Relaxed crystal structures

Ca2Pd2Pt2P3 (I-4m2), relaxed in r2SCAN:
{"group": "I-4m2", "cell": {"a": 4.105, "c": 19.063}, "sites": [["Ca", "4e", 0, 0, 0.1291], ["Pd", "4f", 0, 0.5, 0.4996], ["Pt", "4e", 0, 0, 0.3054], ["P", "2c", 0, 0.5, 0.25], ["P", "4e", 0, 0, 0.4262]]}

PdPtBe4 (F-43m), relaxed in r2SCAN:
{"group": "F-43m", "cell": {"a": 6.229}, "sites": [["Pt", "4a", 0, 0, 0], ["Pd", "4c", 0.25, 0.25, 0.25], ["Be", "16e", 0.6249, 0.6249, 0.6249]]}

PdPtBe4 (F222), relaxed in r2SCAN:
{"group": "F222", "cell": {"a": 7.216, "b": 4.308, "c": 7.987}, "sites": [["Pt", "4a", 0, 0, 0], ["Pd", "4c", 0.25, 0.25, 0.25], ["Be", "8e", 0.3369, 0, 0], ["Be", "8j", 0.5853, 0.25, 0.25]]}

Li2PdPtBe4 (P4/mmm), relaxed in r2SCAN:
{"group": "P4/mmm", "cell": {"a": 3.925, "c": 5.528}, "sites": [["Pt", "1a", 0, 0, 0], ["Pd", "1d", 0.5, 0.5, 0.5], ["Li", "1b", 0, 0, 0.5], ["Li", "1c", 0.5, 0.5, 0], ["Be", "4i", 0, 0.5, 0.2451]]}

PdPt2Be6 (C222), relaxed in r2SCAN:
{"group": "C222", "cell": {"a": 4.243, "b": 7.345, "c": 6.01}, "sites": [["Pd", "2b", 0, 0.5, 0], ["Pt", "4k", 0.25, 0.25, 0.3305], ["Be", "4g", 0, 0.1681, 0], ["Be", "8l", 0.2517, 0.5835, 0.3344]]}

PdPtBe4 (P4/mmm), relaxed in r2SCAN:
{"group": "P4/mmm", "cell": {"a": 2.829, "c": 7.749}, "sites": [["Pt", "1a", 0, 0, 0], ["Pd", "1d", 0.5, 0.5, 0.5], ["Be", "2h", 0.5, 0.5, 0.1764], ["Be", "2g", 0, 0, 0.3279]]}

PdPtBe4B4 (Pmmm), relaxed in r2SCAN:
{"group": "Pmmm", "cell": {"a": 2.884, "b": 10.458, "c": 2.896}, "sites": [["Pt", "1a", 0, 0, 0], ["Pd", "1f", 0.5, 0.5, 0], ["Be", "2p", 0.5, 0.1469, 0.5], ["Be", "2n", 0, 0.3503, 0.5], ["B", "2m", 0, 0.2116, 0], ["B", "2o", 0.5, 0.2896, 0]]}

PdPtBe2 (Fm-3m), relaxed in r2SCAN:
{"group": "Fm-3m", "cell": {"a": 5.643}, "sites": [["Pt", "4a", 0, 0, 0], ["Pd", "4b", 0.5, 0.5, 0.5], ["Be", "8c", 0.25, 0.25, 0.25]]}

PdPtBe4 (Pmn21), relaxed in r2SCAN:
{"group": "Pmn2_1", "cell": {"a": 3.767, "b": 4.533, "c": 7.247}, "sites": [["Pt", "2a", 0, 0.3814, 0.114], ["Pd", "2a", 0, 0.8866, 0.3511], ["Be", "2a", 0, 0.9407, 0.6747], ["Be", "2a", 0, 0.4507, 0.787], ["Be", "2a", 0, 0.8835, 0.0123], ["Be", "2a", 0, 0.3873, 0.4569]]}

AgAuBe4 (Pmn21), no spin, relaxed in r2SCAN:
{"group": "Pmn2_1", "cell": {"a": 3.951, "b": 4.572, "c": 7.511}, "sites": [["Au", "2a", 0, 0.398, 0.114], ["Ag", "2a", 0, 0.8944, 0.3357], ["Be", "2a", 0, 0.94, 0.6569], ["Be", "2a", 0, 0.463, 0.7928], ["Be", "2a", 0, 0.8913, -0.0096], ["Be", "2a", 0, 0.3777, 0.4717]]}
